Relaxed crystal structures

Ti2MnCo3Sb3 (Imm2), relaxed in PBE:
{"group": "Imm2", "cell": {"a": 4.168, "b": 12.467, "c": 5.877}, "sites": [["Mn", "2a", 0, 0, 0], ["Ti", "4d", 0, 0.333, 0.0011], ["Sb", "2a", 0, 0, 0.5017], ["Sb", "4d", 0, 0.3349, 0.5023], ["Co", "2b", 0, 0.5, 0.2471], ["Co", "4d", 0, 0.167, 0.2523]]}

TaMnCo2As2 (P21/m), relaxed in PBE:
{"group": "P2_1/m", "cell": {"a": 6.154, "b": 3.692, "c": 7.123, "beta": 90.32}, "sites": [["Ta", "2e", 0.0283, 0.25, 0.6758], ["Mn", "2e", 0.5251, 0.25, 0.8271], ["Co", "2e", 0.1351, 0.25, 0.0605], ["Co", "2e", 0.6573, 0.25, 0.4323], ["As", "2e", 0.754, 0.25, 0.1153], ["As", "2e", 0.2831, 0.25, 0.3672]]}

NbMnCo2As2 (I-42d), relaxed in PBE:
{"group": "I-42d", "cell": {"a": 5.65, "c": 11.338}, "sites": [["Nb", "4a", 0, 0, 0], ["Mn", "4b", 0, 0, 0.5], ["Co", "8d", 0.2411, 0.25, 0.125], ["As", "8c", 0, 0, 0.2541]]}
